Relaxed structures: amorphous Sn42In27Ge25Ga6 oxide

A learned potential made each cell by melting and quenching, and DFT then relaxed it at 0 K.

A cell of the glass, with its volume free (Ga2Ge9In10O66Sn15), relaxed in r2SCAN+rVV10:
102
Lattice="10.9701 0 0 0 10.9701 0 0 0 10.9701" pbc="T T T"
O 2.05 2.652 0.29
O 10.814 10.366 0.516
O 9.448 5.003 0.842
Sn 3.848 8.785 0.757
O 10.015 1.903 0.923
Sn 8.446 3.302 1.203
O 6.885 6.971 1.19
Sn 0.644 8.631 1.224
O 3.506 6.644 1.268
Sn 5.368 5.638 1.503
O 6.647 4.121 1.622
O 8.496 9.709 1.617
O 7.175 1.662 1.786
O 4.027 1.492 1.863
Ge 5.545 2.587 1.917
O 2.374 9.487 1.902
O 4.17 4.036 2.058
O 1.368 4.437 2.116
Sn 10.412 0.399 2.223
Ge 2.25 5.957 2.347
O 0.795 6.936 2.294
Sn 2.484 2.726 2.372
O 4.9 8.596 2.575
In 10.28 5.227 2.698
In 7.755 8.067 2.743
O 1.285 1.132 2.759
O 10.91 9.514 3.023
O 9.146 3.386 3.089
O 5.554 6.189 3.549
O 9.057 6.64 3.634
O 5.749 2.667 3.743
O 9.26 0.464 3.842
In 7.768 1.938 3.813
In 2.261 10.422 3.778
O 3.114 6.023 3.896
Ge 4.292 7.533 3.901
O 2.611 3.288 4.31
O 2.756 8.408 4.534
In 4.622 4.39 4.685
O 0.113 5.065 4.655
O 7.866 9.063 4.654
Sn 9.929 9.738 4.914
O 0.773 10.653 5.198
O 3.722 10.659 5.319
Ga 1.138 3.683 5.359
Sn 9.836 6.338 5.567
O 5.004 7.978 5.566
O 6.524 4.25 5.749
O 10.68 8.072 5.683
O 8.041 2.182 5.852
O 10.905 2.251 5.861
O 4.472 2.566 6.083
O 8.048 6.759 6.297
Sn 6.846 8.282 6.27
Ge 6.285 2.598 6.436
Sn 3.224 8.923 6.441
O 6.055 0.83 6.534
Ge 9.475 2.87 6.641
Ge 4.213 0.74 6.75
O 2.448 1.407 6.806
O 9.312 4.597 6.819
O 9.696 10.644 6.772
O 4.23 4.94 6.953
Sn 0.7 0.438 7.051
O 1.488 4.16 7.053
In 7.269 5.238 7.491
O 1.534 9.553 7.533
Sn 3.171 3.302 7.551
O 7.171 9.586 7.642
O 4.285 10.099 7.707
O 2.922 7.415 7.82
Ga 8.306 0.061 7.978
O 6.092 7.013 8.042
O 9.187 1.897 8.084
O 6.538 3.282 8.141
O 10.72 6.886 8.281
O 4.206 1.766 8.541
In 4.217 6.059 8.713
Sn 1.251 7.985 8.772
O 0.819 1.025 8.96
O 6.829 0.676 9.145
O 8.133 5.772 9.349
In 5.695 9.878 9.253
O 3.053 4.244 9.371
Ge 6.621 2.325 9.642
O 9.244 10.794 9.647
O 10.918 3.639 9.688
Sn 10.187 1.713 9.877
In 10.1 5.813 9.985
Sn 6.797 7.032 10.105
O 7.534 8.885 10.143
O 4.925 8.06 10.171
O 8.211 2.809 10.251
Ge 1.55 4.116 10.299
O 5.438 5.508 10.39
In 3.606 1.412 10.539
O 1.202 5.793 10.614
O 1.958 8.488 10.571
O 4.358 10.502 10.792
O 5.406 2.516 10.89
Ge 9.059 9.505 10.91
O 10.068 7.967 10.952

A cell of the glass, with its volume free (Ga2Ge9In10O66Sn15), relaxed in r2SCAN+rVV10:
102
Lattice="10.9451 0 0 0 10.9451 0 0 0 10.9451" pbc="T T T"
O 2.199 0.633 0.107
O 1.335 5.564 0.132
O 5.516 9.981 0.179
O 4.505 1.842 0.29
O 9.255 3.317 0.291
O 0.508 9.805 0.723
Sn 0.245 7.114 0.837
O 3.762 7.741 0.808
O 9.43 8.223 0.804
Ge 5.826 2.807 0.882
O 10.481 1.265 1.301
O 1.862 3.135 1.373
O 6.768 8.113 1.394
Sn 9.508 10.171 1.358
O 9.957 5.787 1.641
O 5.037 4.141 1.698
O 7.102 2.15 1.832
Sn 8.208 6.754 1.771
Sn 1.31 0.259 2.024
In 6.164 10.037 2.171
In 9.194 3.142 2.312
O 7.695 4.79 2.357
Ge 3.33 8.259 2.448
O 1.41 7.581 2.458
O 8.06 10.618 2.647
O 2.721 9.936 2.788
Ge 6.046 4.738 3.01
Ge 1.827 3.175 3.077
O 10.712 10.304 3.071
O 5.184 0.68 3.19
O 5.733 6.376 3.319
O 4.897 8.826 3.279
O 1.98 1.468 3.506
O 0.121 3.773 3.482
O 8.334 7.809 3.472
O 3.033 4.243 3.751
O 3.218 7.169 3.926
In 6.758 1.742 3.999
O 8.86 2.115 4.08
Ge 1.411 7.095 4.243
O 6.017 3.678 4.414
O 10.642 6.405 4.353
In 9.274 10.89 4.438
In 3.873 10.796 4.507
Ge 10.366 4.694 4.887
Sn 5.145 7.442 4.903
O 8.632 5.087 5.11
Sn 8.801 7.274 5.271
O 7.281 0.154 5.353
Ge 3.143 4.679 5.474
O 1.661 5.682 5.53
O 1.262 8.289 5.52
O 9.344 9.206 5.744
O 4.564 5.643 5.846
O 4.552 9.134 5.806
O 6.873 6.951 5.962
O 10.491 0.772 6.113
O 5.216 1.354 6.142
O 2.733 3.167 6.238
In 6.667 4.641 6.22
O 2.896 0.414 6.32
O 10.724 3.78 6.325
O 7.537 2.604 6.591
Ge 6.823 0.907 6.909
Sn 9.5 2.335 6.861
Ge 3.771 1.974 7.012
O 9.813 6.877 7.042
In 2.979 9.364 7.123
Sn 0.927 7.057 7.192
O 5.086 3.555 7.449
Sn 10.129 10.136 7.367
O 2.853 7.376 7.715
O 8.484 0.452 7.759
O 0.889 9.193 7.835
O 7.166 5.211 8.293
O 1.33 5.458 8.309
O 6.189 0.255 8.488
O 3.417 1.71 8.736
O 9.242 2.884 8.784
In 8.404 7.166 8.77
O 9.227 9.081 8.808
O 0.036 0.344 9.049
Sn 5.232 4.637 9.064
O 6.809 8.522 9.23
O 3.231 9.743 9.192
Ga 7.725 10.211 9.254
O 9.753 5.662 9.556
O 4.828 6.54 9.563
Ga 0.397 4.734 9.685
In 2.726 6.52 9.739
In 4.539 0.253 9.823
O 0.778 2.927 9.81
Sn 1.341 9.931 9.843
Sn 8.239 4.425 9.949
O 3.487 4.323 9.955
O 1.145 7.925 10.135
O 6.445 3.453 10.249
Sn 10.086 1.704 10.269
Sn 2.64 2.612 10.565
O 8.6 0.181 10.671
O 7.468 6.152 10.781
Sn 5.641 7.932 10.761

A cell of the glass, with its volume free (Ga3Ge9In9O66Sn15), relaxed in r2SCAN+rVV10:
102
Lattice="10.7344 0 0 0 10.7344 0 0 0 10.7344" pbc="T T T"
O 0.855 4.067 0.041
Ge 3.857 5.871 0.233
Sn 10.44 10.306 0.215
O 3.001 0.708 0.284
Ge 10.439 2.728 0.352
O 6.697 3.714 0.396
O 9.224 1.348 0.733
Sn 7.116 5.642 0.718
O 2.182 6.197 0.865
O 9.334 6.146 0.958
O 5.775 10.144 1.048
O 3.945 4.29 1.206
O 0.549 8.422 1.222
O 8.886 9.569 1.38
O 4.918 1.844 1.465
O 7.084 7.546 1.491
In 7.559 0.466 1.768
Ge 5.611 3.461 1.818
O 4.46 6.714 1.808
Sn 5.122 8.515 1.799
In 1.845 4.436 2.036
O 3.281 9.439 2.037
O 0.639 0.156 2.082
O 10.598 3.132 2.128
Sn 9.029 7.717 2.211
In 3.39 0.801 2.427
O 6.389 4.979 2.558
O 7.059 2.333 2.667
Sn 1.49 9.138 2.924
O 2.251 2.5 3.025
Sn 0.474 1.513 3.605
O 0.586 5.262 3.643
O 10.397 8.42 3.611
O 4.931 3.153 3.703
O 8.615 6.246 3.682
O 5.561 8.262 3.727
In 9.445 4.326 3.77
In 5.046 6.054 3.797
O 7.456 0.174 3.981
O 4.961 0.364 4.012
Ge 6.065 1.793 4.052
O 2.009 0.049 4.196
O 9.431 2.317 4.239
O 3.143 5.242 4.227
O 2.403 7.969 4.244
O 10.105 10.729 4.872
In 3.247 3.21 4.96
Sn 1.553 6.377 4.989
O 8.161 8.372 4.968
Sn 6.268 9.568 5.034
O 1.19 2.642 5.338
Ge 9.876 8.935 5.294
O 6.238 6.181 5.427
Ge 7.946 6.468 5.443
Sn 8.535 1.11 5.643
O 6.82 2.267 5.592
O 8.819 4.854 5.833
O 0.119 7.513 6.024
In 3.074 10.478 5.991
O 3.945 1.627 6.204
O 4.784 9.316 6.358
O 4.229 4.141 6.639
O 7.362 10.453 6.585
O 1.893 5.651 6.85
Ge 0.751 2.176 6.953
O 9.727 2.257 7.002
O 9.898 9.541 7.014
O 7.982 7.092 7.175
O 2.4 8.755 7.296
O 1.517 0.644 7.43
In 5.475 2.597 7.41
Ge 3.468 5.365 7.557
O 4.549 6.747 7.562
O 6.66 4.484 7.741
Sn 8.605 3.987 7.76
Sn 0.53 8.431 8.017
O 7.511 2.133 8.081
O 1.541 3.093 8.227
In 8.073 9.194 8.163
Sn 6.439 6.389 8.326
Sn 4.215 8.651 8.312
O 10.139 5.117 8.414
O 6.212 8.401 8.795
O 4.095 10.555 8.832
Ga 1.161 4.807 9.082
Sn 2.396 1.263 9.205
O 4.256 2.297 9.157
O 9.11 0.017 9.276
O 3.063 5.097 9.262
O 0.916 6.806 9.326
O 9.558 8.208 9.293
Ge 8.294 1.554 9.601
O 7.918 5.872 9.604
O 9.199 3.098 9.743
O 1.16 9.534 9.681
Ga 9.676 6.44 9.79
O 3.589 7.846 10.148
O 0.612 1.389 10.244
O 5.47 5.989 10.186
Sn 4.947 0.833 10.445
O 6.893 1.028 10.451
Ga 1.792 7.853 10.688

A cell of the glass, with its volume free (Ga2Ge9In10O66Sn15), relaxed in r2SCAN+rVV10:
102
Lattice="10.9146 0 0 0 10.9146 0 0 0 10.9146" pbc="T T T"
O 8.67 1.979 0.174
O 2.068 7.534 0.206
O 7.894 7.898 0.397
O 4.756 4.463 0.56
O 3.42 1.741 0.747
Ge 0.156 4.698 1.025
O 5.115 7.377 1.213
Sn 8.957 9.529 1.25
Ge 4.613 2.911 1.298
O 1.816 4.499 1.317
O 10.69 8.553 1.321
O 6.262 2.218 1.352
Sn 8.067 3.39 1.442
O 7.311 10.611 1.402
O 10.274 0.324 1.577
O 9.997 5.978 1.598
O 10.182 3.411 1.941
In 3.119 7.999 1.929
O 2.231 9.867 1.939
O 4.693 0.068 2.378
Ge 2.971 0.323 2.619
O 7.19 4.628 2.739
O 3.621 6.101 2.697
Sn 5.641 6.007 2.77
Sn 6.48 0.693 2.852
O 1.709 1.634 2.886
Sn 10.57 1.676 2.928
Ga 2.697 4.583 2.906
O 4.053 3.223 2.986
Sn 10.353 7.375 2.998
O 8.483 2.011 3.23
O 8.923 8.759 3.232
O 1.374 7.337 3.366
O 6.417 7.682 3.372
O 6.157 2.184 4.161
O 3.607 8.455 4.167
O 1.67 3.93 4.285
O 3.192 0.42 4.448
O 5.116 5.186 4.54
O 6.693 10.387 4.46
Ge 5.081 3.495 4.817
O 10.017 6.563 4.806
Sn 7.528 8.276 4.816
O 0.01 1.8 4.87
Ge 2.096 7.931 4.893
Sn 2.131 2.039 5.05
Sn 7.939 2.974 5.008
In 4.545 9.939 5.291
O 9.309 4.213 5.64
In 0.492 4.994 5.573
O 7.281 6.455 5.841
O 1.147 9.094 5.755
O 3.802 2.878 5.859
O 2.166 6.432 5.861
O 8.692 9.33 6.091
O 8.567 1.425 6.17
O 6.388 3.511 6.154
O 6.054 8.761 6.319
Sn 7.298 10.765 6.464
O 5.421 0.57 6.739
O 1.622 1.048 6.721
Sn 8.986 6.02 6.74
Sn 10.52 1.607 6.942
O 0.664 3.426 7.06
O 3.552 9.409 7.066
O 10.894 6.115 7.353
In 5.959 6.935 7.517
Sn 1.677 10.084 7.5
O 10.591 10.598 7.718
In 5.225 2.47 7.754
Sn 1.926 6.682 7.889
O 3.938 6.53 8.015
O 8.239 7.328 8.187
O 8.693 4.807 8.347
In 9.17 9.195 8.42
O 7.314 10.351 8.391
O 5.831 4.513 8.474
In 4.79 10.202 8.561
O 7.227 2.272 8.739
O 1.571 8.448 8.679
O 10.111 2.186 8.807
O 3.513 3.046 8.894
O 2.844 0.131 8.977
Ga 0.673 3.682 8.972
Ge 7.391 3.95 9.115
O 1.948 5.133 9.125
O 5.066 1.149 9.602
In 4.088 5.106 9.593
O 5.974 6.769 9.627
O 10.289 7.875 9.742
Ge 3.073 1.63 9.876
In 8.978 6.317 10.094
In 7.084 0.656 10.241
O 1.299 2.217 10.16
O 10.518 4.646 10.289
O 5.643 9.557 10.336
O 0.796 10.327 10.315
O 9.012 10.394 10.282
Sn 10.464 0.978 10.427
Ge 0.796 8.593 10.586
O 7.699 4.634 10.764
Ge 6.156 7.98 10.856

A cell of the glass, with its volume free (Ga2Ge9In10O66Sn15), relaxed in r2SCAN+rVV10:
102
Lattice="10.9284 0 0 0 10.9284 0 0 0 10.9284" pbc="T T T"
O 0.216 1.93 0.022
O 7.732 7.714 0.112
O 5.314 9.266 0.121
O 3.325 0.798 0.167
O 5.898 1.201 0.154
O 10.686 4.978 0.153
O 4.827 6.228 0.195
In 1.432 3.58 0.325
Sn 0.847 6.785 0.359
Sn 9.434 8.859 0.412
O 0.117 10.19 0.55
Sn 7.152 2.704 0.767
O 2.297 8.111 0.902
O 7.849 4.664 1.016
O 2.087 5.433 1.266
Sn 4.812 10.866 1.319
In 4.355 7.808 1.463
O 8.889 2.346 1.747
Sn 9.664 4.244 1.694
O 10.584 7.675 1.673
In 10.271 0.829 1.937
O 8.786 9.925 2.03
O 0.502 3.353 2.302
In 1.299 9.229 2.308
O 3.617 9.588 2.528
O 6.252 2.759 2.554
O 3.637 3.874 2.573
O 1.155 0.315 2.764
O 6.105 10.421 2.843
Ge 2.648 5.296 2.924
O 6.034 7.703 2.877
O 4.077 1.089 3.042
Ga 7.433 9.017 3.045
O 3.661 6.677 3.201
O 8.634 7.479 3.549
O 9.451 4.688 3.565
Ge 3.689 2.605 3.75
O 6.685 5.195 4.021
Ge 0.594 3.418 4.138
Ge 6.662 3.372 4.118
O 1.437 5.064 4.143
O 10.428 1.853 4.157
Sn 4.502 10.375 4.245
O 0.583 9.096 4.295
Ge 8.602 5.963 4.433
O 2.111 2.419 4.488
Sn 5.28 6.736 4.509
In 1.013 0.28 4.877
O 5.011 3.023 4.908
O 7.887 9.408 4.893
O 7.705 2.539 5.2
Sn 9.814 8.667 5.176
O 4.767 8.575 5.257
O 10.001 6.683 5.497
O 2.899 10.614 5.523
O 3.982 5.54 5.596
O 10.736 3.727 5.723
O 5.597 0.077 5.784
O 9.93 10.731 5.878
Sn 9.463 1.88 5.973
O 8.242 5.098 5.98
O 6.603 7.106 6.129
Sn 6.466 9.308 6.339
O 0.68 1.494 6.654
O 2.584 3.774 6.847
In 4.691 3.773 6.89
Ge 2.751 5.852 6.902
Sn 10.068 5.119 6.971
O 2.632 7.664 7.015
O 10.544 8.746 7.246
In 3.471 9.641 7.255
O 8.159 0.904 7.373
O 0.96 5.907 7.367
Ge 7.293 6.028 7.415
O 6.498 4.44 7.61
Ge 1.656 2.519 7.656
O 9.366 3.13 7.748
O 7.873 8.9 7.684
Sn 9.333 10.271 7.961
O 5.23 2.088 8.102
O 5.355 9.423 8.116
O 3.977 5.464 8.156
In 7.276 2.605 8.299
O 8.858 5.971 8.318
Sn 1.036 7.823 8.336
O 2.659 1.473 8.688
O 6.431 6.846 8.845
O 2.037 9.549 8.784
O 10.59 0.612 8.89
O 0.648 3.37 8.89
Ge 10.152 2.294 9.366
Sn 6.715 8.798 9.563
O 2.011 6.474 9.677
Sn 4.376 2.142 9.9
Ga 3.611 5.562 9.948
O 10.676 7.855 9.905
O 8.44 9.989 9.885
O 8.494 2.402 10.036
In 1.472 0.142 10.101
O 6.041 3.63 10.255
O 3.247 3.74 10.334
In 6.81 5.786 10.609

A cell of the glass, with its volume free (Ga2Ge9In10O66Sn15), relaxed in r2SCAN+rVV10:
102
Lattice="10.9287 0 0 0 10.9287 0 0 0 10.9287" pbc="T T T"
O 2.768 3.62 0.05
Sn 4.615 4.314 0.106
In 0.876 4.543 0.143
O 3.82 8.804 0.389
Sn 2.294 1.724 0.675
Ge 7.103 8.091 0.783
Sn 9.128 5.705 0.894
O 9.714 3.849 1.137
O 5.765 7.086 1.215
O 5.939 3.48 1.304
O 10.128 10.222 1.276
O 4.975 0.708 1.526
O 2.066 7.383 1.535
O 2.167 10.833 1.594
O 8.244 1.362 1.764
O 4.035 5.314 1.894
O 10.255 6.886 2.132
Sn 4.018 7.616 2.076
O 1.115 4.974 2.215
O 7.801 5.906 2.313
O 7.791 8.714 2.295
O 3.056 2.372 2.426
Ga 8.448 10.474 2.441
Sn 6.384 1.777 2.503
O 0.295 1.652 2.566
Sn 9.54 2.646 2.719
In 5.979 5.184 2.935
Ge 0.978 6.83 2.919
Sn 0.574 10.59 2.888
Sn 3.659 0.343 3.053
Sn 2.727 4.268 3.233
O 4.315 9.374 3.175
O 7.061 3.424 3.481
O 6.904 10.892 3.472
O 0.941 8.663 3.575
O 5.205 7.05 3.777
O 9.716 10.464 3.848
O 2.494 6.299 3.904
In 8.935 6.636 3.919
O 9.556 4.26 4.004
O 4.945 1.575 4.157
In 6.204 9.066 4.208
O 2.086 0.146 4.28
O 4.461 4.341 4.413
O 8.683 1.938 4.552
O 0.001 6.624 4.733
O 1.758 3.407 4.756
Ge 7.936 3.646 5.098
O 7.493 5.494 5.083
O 7.875 8.078 5.102
Ge 4.961 2.904 5.381
In 3.9 6.782 5.425
In 10.907 3.862 5.601
Sn 9.443 0.399 5.714
Sn 0.722 8.344 5.666
In 1.966 1.441 5.89
O 2.682 8.437 6.004
O 10.906 1.717 6.068
O 6.485 3.241 6.088
O 5.207 8.759 6.102
O 10.69 9.866 6.368
O 3.654 2.596 6.491
O 9.023 3.674 6.512
Sn 7.206 6.899 6.622
O 7.922 0.129 6.88
O 5.37 6.186 6.922
O 2.838 5.715 7.147
O 3.133 10.907 7.147
Ge 3.968 9.327 7.269
O 0.362 7.387 7.545
O 0.298 4.547 7.624
O 5.708 1.453 7.665
O 8.684 6.064 7.746
Ge 1.296 5.943 7.968
O 7.521 8.299 8.029
O 1.814 2.122 8.144
Sn 3.804 1.569 8.311
Ga 4.203 6.342 8.35
Sn 9.244 4.216 8.415
O 3.402 8.073 8.5
Sn 7.228 10.236 8.549
O 5.168 9.984 8.571
O 9.771 2.277 8.737
In 9.442 7.661 8.883
Ge 6.516 2.356 8.956
Ge 0.412 1.716 9.111
O 7.448 3.8 9.16
O 9.11 9.778 9.374
O 4.897 3.018 9.464
O 0.667 0.057 9.679
O 1.771 5.999 9.682
O 6.967 0.905 9.861
O 10.075 5.354 10.002
O 4.723 5.934 9.984
O 3.376 0.807 10.148
O 0.172 8.349 10.258
In 2.217 7.993 10.355
Ge 10.424 9.968 10.49
O 6.772 9.466 10.713
In 4.939 10.419 10.697
O 0.618 2.414 10.752
O 8.296 7.179 10.754
